Relaxed surfaces of PdTe5 (P2/m)

Miller indices refer to the conventional cell with roughly a = 5.2 Å, b = 4.2 Å, c = 8.1 Å, beta = 90.2°. A slab's termination, or an adsorbate's site, needn't be the most stable one. Unless it was free, the lattice is the bulk crystal's, which may come from another functional.

A (001) slab (2 Pd and 10 Te atoms), relaxed in r2SCAN+rVV10 with the first 5 atoms held:
12
Lattice="4.1375 0 0 0 5.1491 0 0 0 28.7045" pbc="T T F"
Pd 0 0 11.174
Te 2.069 3.599 12.155
Te 0 1.383 13.496
Te 2.069 5.089 15.209
Te 0 3.647 16.922
Te 2.069 5.121 7.334
Te 0 3.738 8.856
Te 2.069 1.633 10.124
Te 2.069 1.471 18.178
Pd 0 5.091 19.133
Te 2.069 3.53 20.263
Te 0 1.361 21.348
